Relaxed surfaces of Mg4TiN4 (P-1)

Miller indices refer to the conventional cell with roughly a = 5.5 Å, b = 5.5 Å, c = 8.3 Å, alpha = 70.7°, beta = 83.6°, gamma = 68.9°. A slab's termination, or an adsorbate's site, needn't be the most stable one. Unless it was free, the lattice is the bulk crystal's, which may come from another functional.

A (1-11) slab (32 Mg, 32 N and 8 Ti atoms), relaxed in r2SCAN:
72
Lattice="8.9627 0 0 -2.2637 9.049 0 0 0 25.1418" pbc="T T F"
Ti 8.129 2.121 7.773
Mg 5.626 4.584 7.844
N 0.964 2.098 8.045
Mg 2.979 2.281 8.105
Mg 1.289 0.046 8.156
N 7.544 0.472 8.306
N 3.422 0.281 8.417
Mg 3.258 9.023 8.412
N 7.141 3.548 8.539
N 4.107 3.786 8.756
N 3.523 6.995 8.803
N -1.278 7.175 8.787
Mg 0.988 7.187 8.911
Mg 5.626 7.56 8.949
Mg -0.849 5.184 9.352
N 1.205 5.084 9.492
Ti 3.071 5.277 9.485
Mg 5.591 2.835 9.957
Mg 1.024 2.977 10.009
Ti 3.585 0.568 10.371
Mg 7.567 0.777 10.499
N 5.484 0.779 10.553
Mg 3.418 7.655 10.874
Mg -1.196 7.508 10.951
N 1.01 7.868 11.033
N 2.573 2.001 11.087
N 5.581 7.826 11.081
N -0.39 2.305 11.371
N 3.347 5.584 11.442
N -1.154 5.451 11.455
Mg 1.106 5.829 11.531
Mg 5.511 5.662 11.649
N 5.639 3.445 12.002
Mg 3.555 3.55 12.037
Ti 7.539 3.683 12.144
Mg 1.12 1.369 12.484
Mg 5.533 1.347 12.658
Ti 5.814 8.082 12.998
Mg 0.834 8.215 13.104
N -1.25 8.32 13.14
Mg -1.121 6.104 13.493
Mg 3.283 5.937 13.61
N 1.043 6.181 13.699
N 5.544 6.315 13.687
N 7.044 0.412 13.771
N 4.08 0.715 14.055
N 3.38 3.897 14.109
N 7.771 3.939 14.061
Mg 5.585 4.257 14.191
Mg 0.971 4.11 14.268
N 1.169 1.937 14.588
Mg 8.049 1.939 14.643
Ti 3.068 2.148 14.77
Mg 3.365 8.788 15.133
Mg -1.201 8.93 15.184
N 3.184 6.681 15.649
Ti 1.318 6.488 15.657
Mg 5.238 6.582 15.79
Mg 7.726 4.205 16.193
Mg 3.402 4.578 16.23
N 0.867 4.77 16.339
N 5.668 4.59 16.355
N 0.282 7.979 16.386
N 6.211 8.217 16.603
N 3.231 2.435 16.725
Mg 1.131 2.743 16.73
N 8.072 2.244 16.836
Mg 3.675 0.435 17.037
Mg 5.364 2.67 16.985
N 5.689 0.618 17.097
Mg -1.236 7.181 17.298
Ti 7.487 0.595 17.369

A (-112) slab (32 Mg, 32 N and 8 Ti atoms), relaxed in r2SCAN:
72
Lattice="8.9627 0 0 2.1833 8.9946 0 0 0 25.249" pbc="T T F"
Ti 3.051 4.655 7.785
Mg 5.152 1.819 8.019
Mg 8.145 4.215 8.142
N 1.248 4.541 8.055
Mg 9.87 6.538 8.202
N 3.602 6.402 8.264
Mg 5.699 6.861 8.333
N 7.749 6.219 8.491
N 3.959 0.009 8.637
N 6.902 2.674 8.699
N 3.94 3.301 8.676
N 10.017 8.457 8.942
Mg 7.967 8.248 9.021
Mg 3.149 8.368 8.998
Mg 2.971 1.611 9.447
Ti 8.05 1.341 9.521
N 0.95 1.616 9.543
Mg 1.189 3.73 10.034
Mg 5.551 3.792 9.97
Mg 3.613 5.895 10.443
Ti 7.539 6.011 10.431
N 5.663 5.855 10.568
Mg 5.642 8.146 10.836
N 8.589 4.612 11.146
N 3.37 7.832 11.097
N 7.811 7.81 11.114
Mg 9.974 8.045 11.099
N 7.732 1.138 11.422
N 2.601 4.355 11.405
Mg 1.157 0.9 11.537
N 3.354 1.154 11.574
Mg 5.579 0.936 11.742
Mg 7.572 3.107 12.072
N 5.475 3.233 12.093
Ti 3.579 2.983 12.238
Mg 10.062 5.211 12.569
Mg 5.554 5.34 12.68
Ti 3.075 7.568 13.011
N 10.141 7.318 13.156
Mg 8.044 7.444 13.176
Mg 7.854 0.62 13.507
N 1.116 0.402 13.675
Mg 3.313 0.656 13.712
N 5.7 0.419 13.827
N 4.052 6.196 13.844
Mg 5.642 2.506 14.15
N 7.805 2.741 14.135
N 7.027 5.939 14.103
N 3.283 2.719 14.152
Mg 1.011 2.405 14.412
N 9.953 4.696 14.681
Ti 8.077 4.54 14.817
Mg 3.04 4.656 14.806
Mg 5.465 6.821 15.215
Mg 10.065 6.759 15.279
Ti 5.382 0.215 15.728
N 5.703 8.935 15.706
Mg 3.683 8.94 15.802
Mg 7.648 2.303 16.228
N 5.599 2.094 16.307
Mg 3.504 2.183 16.251
N 8.714 7.877 16.55
N 0.511 1.547 16.612
N 2.714 7.25 16.573
N 7.867 4.331 16.758
Mg 0.954 3.69 16.916
Mg 5.746 4.013 17.047
N 3.051 4.149 16.984
Mg 7.471 6.336 17.107
N 5.406 6.01 17.194
Mg 10.464 8.732 17.23
Ti 3.603 5.896 17.464

A (110) slab (24 Mg, 24 N and 6 Ti atoms), relaxed in r2SCAN with the first 18 atoms held:
54
Lattice="6.1455 0 0 1.5979 8.0615 0 0 0 27.0746" pbc="T T F"
Mg 2.25 3.299 11.661
Mg 5.514 3.416 11.716
N 0.764 1.862 12.138
N 3.909 1.941 12.063
Ti 5.4 0.674 12.182
N 3.932 6.677 12.228
Mg 2.344 0.613 12.701
Mg 6.958 5.503 13.134
N 6.967 7.5 13.607
N 2.392 4.253 13.698
Ti 3.902 5.442 13.653
N 5.393 4.175 13.773
Mg 3.788 2.7 14.12
Mg 0.906 2.817 14.174
N 2.355 1.122 14.733
Mg 2.344 7.716 15.051
Mg 5.499 7.684 15.095
N 3.891 6.216 15.413
Mg 5.364 1.813 7.465
Mg 2.302 1.987 7.587
N 3.755 0.524 7.699
Ti 3.857 7.367 7.846
N 0.831 0.585 7.88
N 1.777 5.475 8.218
Mg 6.952 7.284 8.357
Mg 3.692 4.414 8.788
N 5.375 3.076 9.115
Ti 0.895 4.238 9.283
N 4.252 6.346 9.282
N 2.293 2.864 9.479
Mg 0.679 1.45 9.878
Mg 3.96 1.597 9.895
N 7.008 7.965 10.401
Mg 2.457 6.444 10.69
Mg 5.498 6.51 10.874
N 6.959 4.941 11.072
Mg 5.344 4.552 15.946
Mg 2.463 4.657 16.038
N 0.872 3.142 16.292
N 3.845 3.065 16.33
Ti 2.345 1.914 16.511
N 7.05 7.903 16.523
Mg 5.433 1.862 16.943
Mg 3.897 6.754 17.629
N 5.501 5.464 17.844
N 2.347 5.306 18.048
Ti 7.016 6.635 18.015
N 2.305 0.826 18.15
Mg 6.84 3.937 18.332
Mg 4.062 4.05 18.401
N 5.416 2.522 18.944
Mg 0.615 0.996 19.313
Mg 4.019 1.022 19.269
N 6.967 7.65 19.564

A (112) slab (32 Mg, 32 N and 8 Ti atoms), relaxed in r2SCAN:
72
Lattice="6.1455 0 0 1.5645 10.2896 0 0 0 29.4729" pbc="T T F"
N 3.834 0.706 7.578
Mg 5.282 1.804 8.399
Mg 2.472 1.807 8.589
N 5.188 7.866 8.749
Ti 5.455 9.729 8.888
Mg 2.534 9.192 9.341
N 0.764 2.805 9.375
N 3.881 2.992 9.616
Mg 4.076 6.564 9.687
Mg 6.679 6.882 9.652
N 7.03 10.24 9.992
N 2.413 0.149 10.087
Mg 2.249 3.95 10.299
Ti 5.457 3.651 10.387
N 2.365 7.458 10.479
N 5.556 5.526 10.67
Mg 0.75 1.184 10.912
Mg 4.037 1.208 11.033
Mg 3.963 9.093 11.733
Mg 7.087 9.131 11.859
N 5.504 2.574 12.026
N 2.376 4.757 12.158
Ti 2.391 6.612 12.262
Mg 5.508 6.18 12.582
N 2.474 10.213 12.819
N 5.494 10.176 12.807
Mg 0.895 3.619 13.1
Mg 3.923 3.654 13.071
N 3.91 7.346 13.229
N 7.079 7.43 13.301
Mg 5.494 1.134 13.535
Ti 2.419 0.652 13.766
N 2.43 2.516 14.025
N 5.495 4.776 14.111
Mg 2.527 8.525 14.342
Mg 5.419 8.518 14.263
Mg 6.954 6.128 15.131
Mg 4.061 6.135 15.21
N 5.486 1.847 15.448
N 3.986 9.876 15.362
Ti 5.497 3.71 15.707
Mg 2.422 3.229 15.938
N 2.402 7.222 16.172
N 5.571 7.307 16.243
Mg 0.876 0.744 16.373
Mg 3.994 0.709 16.402
N 0.861 4.44 16.654
N 3.987 4.477 16.666
Mg 3.973 8.473 16.891
Ti 7.09 8.041 17.211
N 7.105 9.896 17.315
N 2.412 1.789 17.447
Mg 2.394 5.521 17.614
Mg 5.518 5.56 17.74
Mg 3.879 3.155 18.44
Mg 1.021 3.179 18.561
N 3.925 9.126 18.803
N 7.116 7.194 18.994
Ti 2.459 0.712 19.086
Mg 5.668 0.413 19.174
N 5.503 4.214 19.385
N 2.451 4.413 19.481
Mg 2.802 7.77 19.821
Mg 5.405 8.089 19.785
N 4.036 1.371 19.857
N 1.007 1.558 20.098
Mg 6.947 5.461 20.132
Ti 4.026 4.923 20.585
N 4.293 6.787 20.723
Mg 5.444 2.556 20.884
Mg 2.634 2.559 21.074
N 4.083 3.657 21.895

A (121) slab (32 Mg, 32 N and 8 Ti atoms), relaxed in r2SCAN:
72
Lattice="9.2558 0 0 -3.6695 8.5758 0 0 0 25.452" pbc="T T F"
N 2.889 3.078 7.313
Ti 4.564 3.489 7.661
Mg 7.476 2.604 7.862
Mg 2.275 4.849 8.197
Mg -0.3 6.508 8.254
Mg -3.099 8.434 8.32
N 5.647 2.146 8.524
N -1.261 4.624 8.552
N -0.098 1.724 8.684
N 1.691 6.798 8.656
N -1.059 8.426 8.731
Mg 2.093 1.962 8.761
N 4.331 4.973 8.781
Mg 4.858 0.253 9.077
Mg 3.657 6.823 9.447
Mg 6.221 5.297 9.523
Ti -0.162 3.435 9.641
N 5.714 7.378 10.025
N 1.619 3.914 10.068
Ti -1.645 7.904 10.513
Mg 6.233 2.492 10.603
Mg 1.219 6.05 10.555
Mg -0.326 0.824 10.84
Mg 3.606 4.354 10.778
N 5.369 0.699 11.229
N -0.939 2.876 11.296
N -0.586 6.588 11.363
N 1.724 0.891 11.499
N 5.795 4.468 11.451
N 3.042 6.339 11.46
Mg 1.312 2.901 11.974
Mg 5.078 6.543 11.975
Mg -1.413 4.831 12.099
Mg 3.651 1.295 12.226
Ti 2.733 8.061 12.283
N 8.213 0.031 12.731
N 3.306 3.36 12.721
Mg 7.868 2.096 13.226
Ti 5.117 3.906 13.169
Mg 0.007 7.137 13.353
Mg 0.951 0.491 13.478
Mg 2.772 5.425 13.477
N 0.539 2.5 13.953
N 4.808 5.628 13.992
N 2.054 7.5 14.001
N -0.82 5.379 14.089
N 3.202 0.516 14.156
N 6.15 2.692 14.223
Mg 2.589 2.567 14.612
Mg 4.243 7.613 14.674
Mg 5.286 0.9 14.849
Ti 0.239 4.063 14.939
Mg 6.631 5.918 14.897
N 2.136 4.589 15.427
N -3.025 8.053 15.384
Ti -1.244 8.533 15.811
Mg 1.629 6.671 15.929
Mg 4.193 5.145 16.005
Mg 6.661 3.138 16.375
Mg 0.17 1.43 16.691
N -0.347 3.542 16.721
N 3.518 6.994 16.671
N 2.361 1.667 16.768
N 6.159 5.169 16.796
N 5.872 1.246 16.928
N -0.146 7.343 16.9
Mg 1.693 3.533 17.132
Mg -1.106 5.46 17.198
Mg 5.574 7.118 17.255
Mg 4.043 0.788 17.59
Ti 3.285 8.478 17.791
N 8.63 0.314 18.139

A (211) slab (32 Mg, 32 N and 8 Ti atoms), relaxed in r2SCAN:
72
Lattice="8.2204 0 0 2.9191 9.8409 0 0 0 25.0177" pbc="T T F"
Mg 3.046 3.777 7.584
Mg 10.433 8.519 7.651
N 6.242 0.224 7.899
Ti 5.613 1.911 7.928
Mg 5.011 7.404 8.117
N 9.502 4.694 8.173
N 4.26 5.433 8.31
N 3.983 9.212 8.265
N 3.806 2.118 8.448
Mg 8.166 6.364 8.583
Mg 8.006 0.971 8.845
Mg 2.854 0.239 8.915
N 6.825 8.032 8.863
N 6.832 2.769 9.064
Ti 2.527 5.664 9.195
N 9.919 7.372 9.325
Mg 5.677 4.512 9.582
Mg 8.684 8.995 9.72
Mg 8.522 3.894 9.924
Mg 3.372 8.474 10.155
N 7.304 5.59 10.431
Mg 3.317 2.859 10.462
Ti 6.544 7.369 10.621
N 7.521 0.245 10.802
N 2.264 4.808 10.919
N 2.467 1.022 10.981
Mg 6.41 2.09 11.083
N 4.753 7.448 11.223
Mg 9.06 6.414 11.367
N 5.01 3.744 11.466
N 7.932 8.287 11.666
Ti 0.728 1.133 11.792
Mg 3.954 5.649 11.883
N 8.215 2.884 11.954
Mg 3.847 0.147 12.279
Mg 7.029 4.575 12.361
Mg 1.617 3.98 12.738
Mg 9.575 9.392 12.657
N 5.47 1.242 13.063
Mg 4.429 8.319 13.134
Ti 4.736 2.993 13.226
N 8.672 5.68 13.351
N 0.454 0.382 13.551
Mg 7.544 7.553 13.651
N 3.631 6.519 13.795
Mg 7.274 2.037 13.935
N 2.997 3.104 14.037
N 6.119 9.16 14.099
N 6.164 3.882 14.216
Ti 10.06 6.599 14.397
Mg 2.147 1.267 14.556
N 9.3 8.377 14.587
Mg 5.012 5.493 14.863
Mg 5.162 0.232 15.094
Mg 7.92 4.972 15.298
Mg 10.927 9.455 15.435
N 6.685 6.595 15.693
Ti 5.857 8.303 15.823
N 6.853 1.357 15.954
Mg 2.61 3.887 16.102
Mg 5.679 3.156 16.172
N 9.779 5.936 16.155
Mg 8.438 7.603 16.435
N 1.659 2.008 16.569
N 4.124 8.534 16.708
N 4.401 4.756 16.753
N 7.102 9.273 16.845
Mg 3.372 6.563 16.901
Ti 8.072 2.215 17.09
N 7.443 3.902 17.119
Mg 2.418 0.349 17.434
Mg 6.171 5.449 17.366

A (111) slab (24 Mg, 24 N and 6 Ti atoms), relaxed in r2SCAN:
54
Lattice="6.1455 0 0 -1.4916 8.084 0 0 0 27.0855" pbc="T T F"
Ti 0.803 4.806 7.365
Mg 3.977 4.536 7.9
N -0.649 5.929 7.94
N 0.687 3.147 7.994
N 2.329 5.688 7.983
Mg 3.746 7.221 8.46
Mg 0.988 7.253 8.541
N 3.861 0.701 8.733
Mg 5.398 2.115 9.135
Mg 2.325 2.173 9.094
N 3.913 3.635 9.707
Mg -0.743 5.259 10.142
Mg 2.455 5.33 10.238
N 0.837 1.514 10.49
N 0.824 6.686 10.627
N 3.954 6.782 10.615
Mg 3.874 0.121 10.749
Ti -0.676 7.825 11.16
Ti 3.907 3.312 11.627
Mg 0.853 2.946 12.005
N 3.877 1.535 12.225
N -0.723 4.332 12.231
N 2.419 4.423 12.229
Mg 0.763 5.81 12.644
Mg 4.024 5.885 12.729
N -0.683 7.546 13.068
Mg 5.397 0.906 13.532
Mg 2.413 0.856 13.553
N 0.856 2.299 14.017
Mg -0.59 4.036 14.441
Mg 2.294 3.96 14.356
N 3.933 0.226 14.861
N 3.9 5.423 14.856
N 0.896 5.513 14.854
Mg -0.68 6.9 15.081
Ti 2.411 6.534 15.459
Ti 0.849 2.02 15.925
Mg 3.936 1.641 16.336
N 2.364 3.063 16.471
N 5.494 3.16 16.459
N 0.828 0.248 16.595
Mg 3.864 4.516 16.847
Mg 0.916 4.587 16.944
N 2.405 6.211 17.379
Mg 0.921 7.731 17.951
Mg 3.993 7.673 17.991
N 3.949 1.061 18.353
Mg 5.33 2.593 18.544
Mg 2.573 2.624 18.626
N 0.822 3.916 19.145
N 3.989 4.158 19.102
N -0.514 6.698 19.092
Mg 2.342 5.31 19.185
Ti -0.63 5.039 19.72

A (11-2) slab (40 Mg, 40 N and 10 Ti atoms), relaxed in r2SCAN:
90
Lattice="6.1455 0 0 1.6312 13.5925 0 0 0 27.5388" pbc="T T F"
Mg 2.298 1.363 7.801
Ti 3.851 4.323 7.846
Mg 5.344 1.579 7.854
Mg 2.914 7.779 7.876
Mg 5.981 9.429 7.967
N 2.414 3.333 8.461
N 1.056 7.935 8.466
N 0.694 0.605 8.724
N 3.857 0.558 8.742
N 5.269 3.414 8.696
N 3.761 5.944 8.66
N 6.769 11.247 8.745
N 4.084 9.204 8.824
Ti 6.949 12.989 9.387
Mg 2.363 10.339 9.59
Mg 0.872 2.631 9.758
Mg 3.752 2.408 9.943
Mg 3.883 13.391 9.951
Mg 5.356 5.003 10.141
Mg 2.392 5.149 10.118
Mg 4.042 7.553 10.055
Mg 5.271 10.565 10.066
Ti 7.022 7.815 10.329
N 3.679 11.551 10.858
N 5.523 6.877 11.174
N 6.916 9.5 11.156
N 2.285 1.527 11.266
N 0.84 4.153 11.297
N 2.378 6.952 11.277
N 6.873 13.048 11.31
N 3.826 4.112 11.405
Ti 2.308 3.225 12.193
Mg 0.658 0.53 12.333
Mg 7.025 11.22 12.267
Mg 3.846 0.536 12.431
Mg 0.748 6.014 12.475
Mg 4.001 6.11 12.452
Mg 5.54 8.687 12.647
Mg 5.419 3.5 12.652
Mg 2.275 8.586 12.686
Ti 3.859 11.504 12.747
N 5.382 1.596 13.449
N 2.378 10.624 13.58
N 5.372 10.613 13.62
N 3.856 13.23 13.61
N 5.445 5.172 13.928
N 3.93 7.788 13.919
N 6.923 7.777 13.959
N 2.289 3.212 14.09
Ti 5.443 6.897 14.792
Mg 2.252 1.309 14.887
Mg 3.761 9.714 14.892
Mg 7.027 9.816 14.853
Mg 3.824 4.273 15.108
Mg 5.3 12.291 15.086
Mg 2.408 12.388 15.063
Mg 0.867 4.279 15.206
Ti 5.362 1.584 15.346
Mg 2.277 7.181 15.271
N 3.844 0.697 16.134
N 0.685 0.656 16.242
N 2.429 5.354 16.229
N 5.385 3.282 16.273
N 6.924 11.449 16.262
N 2.385 8.901 16.383
N 3.778 11.524 16.365
N 5.623 6.85 16.68
Ti 2.28 10.587 17.21
Mg 6.909 13.253 17.421
Mg 3.945 13.399 17.398
Mg 4.03 7.836 17.473
Mg 5.26 10.848 17.484
Mg 3.918 2.401 17.596
Mg 5.419 5.011 17.588
Mg 0.653 2.178 17.781
Mg 6.939 8.062 17.949
Ti 2.352 5.413 18.152
N 5.217 9.198 18.715
N 2.401 1.394 18.843
N 0.831 4.204 18.815
N 3.813 4.25 18.797
N 2.533 7.155 18.794
N 5.541 12.458 18.878
N 5.257 1.475 19.078
N 2.1 10.467 19.073
Mg 3.32 8.973 19.572
Ti 3.819 0.485 19.692
Mg 2.326 3.23 19.685
Mg 5.373 3.445 19.737
Mg 6.388 10.623 19.662

A (110) slab (24 Mg, 24 N and 6 Ti atoms), relaxed in r2SCAN:
54
Lattice="6.1455 0 0 1.5979 8.0615 0 0 0 27.2003" pbc="T T F"
Mg 0.794 2.823 7.437
N 6.87 4.701 7.821
Ti 3.927 2.745 7.907
N 2.416 1.679 7.974
N 5.353 1.49 8.055
Mg 3.741 0.092 8.457
Mg 0.919 0.277 8.529
N 3.873 6.708 8.969
Mg 2.247 5.203 9.082
Mg 5.458 5.169 9.162
N 3.877 3.651 9.533
Mg 5.339 2.015 10.25
Mg 2.413 2.141 10.285
N 3.814 0.586 10.708
N 0.833 0.675 10.656
N 6.982 5.454 10.709
Ti 3.904 7.437 10.759
Mg 7.003 7.415 11.259
Mg 3.87 4.247 11.608
Ti 6.957 4.229 12.136
N 5.448 3.014 12.208
N 3.877 6.199 12.164
N 2.308 2.949 12.282
Mg 0.703 1.472 12.684
Mg 3.964 1.575 12.728
N 7.011 7.959 13.294
Mg 2.41 6.459 13.624
Mg 5.4 6.495 13.576
N 6.944 4.995 13.906
Mg 2.248 3.317 14.473
Mg 5.509 3.421 14.516
N 3.904 1.943 14.918
N 0.764 1.879 14.993
N 3.933 6.755 15.037
Ti 5.401 0.664 15.064
Mg 2.343 0.645 15.592
Mg 6.953 5.539 15.941
Ti 3.906 5.517 16.441
N 5.379 4.217 16.544
N 2.398 4.307 16.493
N 6.973 7.5 16.491
Mg 3.799 2.752 16.915
Mg 0.873 2.878 16.95
N 2.335 1.241 17.667
Mg 2.352 7.785 18.038
Mg 5.563 7.751 18.119
N 3.937 6.246 18.232
Mg 5.294 4.616 18.672
Mg 2.471 4.801 18.743
N 0.859 3.403 19.145
N 3.796 3.214 19.226
Ti 2.285 2.147 19.293
N 5.487 0.192 19.379
Mg 5.419 2.069 19.764

A (101) slab (24 Mg, 24 N and 6 Ti atoms), relaxed in r2SCAN:
54
Lattice="5.443 0 0 0.7635 9.2966 0 0 0 27.1736" pbc="T T F"
Mg 2.558 1.299 7.916
N 3.161 8.582 7.88
Mg 2.33 6.548 7.991
N 1.422 4.58 8.173
Mg 5.652 2.984 8.466
N 3.787 2.486 8.847
Mg 4.773 7.67 8.819
N 4.036 5.739 8.987
Ti 2.953 4.19 9.16
Ti 2.362 8.85 9.582
N 0.95 1.382 9.654
N 1.194 7.36 9.728
Mg 0.502 5.418 9.972
Mg 4.276 1.145 10.369
N 3.909 8.476 10.709
Mg 3.306 6.36 10.843
N 2.324 4.466 11.034
Mg 1.696 2.45 11.322
Mg 5.68 7.765 11.578
N 5.043 5.806 12.009
Mg 4.066 3.847 12.198
N 3.413 1.732 12.29
Mg 3.182 9.068 12.598
Mg 1.375 4.851 12.891
N 1.122 8.985 12.948
N 0.61 2.894 13.086
Ti 4.964 1.349 13.346
Ti 4.383 6.084 13.827
N 3.294 4.54 14.088
N 3.545 7.745 14.226
Mg 2.528 2.583 14.282
Mg 1.485 7.662 14.575
N 0.491 5.701 14.884
Mg 5.28 3.587 14.976
N 4.304 1.627 15.164
Mg 4.43 8.964 15.595
Mg 2.208 4.983 15.852
N 1.58 2.967 16.14
Mg 0.598 1.074 16.331
N 0.758 8.254 16.465
Mg 5.07 6.288 16.805
Mg 3.402 2.016 17.202
N 2.71 0.073 17.446
N 2.954 6.051 17.519
Ti 2.305 7.88 17.592
Ti 0.951 3.243 18.014
N 5.31 1.694 18.187
N 5.56 4.947 18.326
Mg 5.337 9.06 18.354
Mg 3.695 4.449 18.708
N 2.482 2.853 19.001
Mg 1.574 0.885 19.182
Mg 1.346 6.134 19.257
N 1.506 8.148 19.294
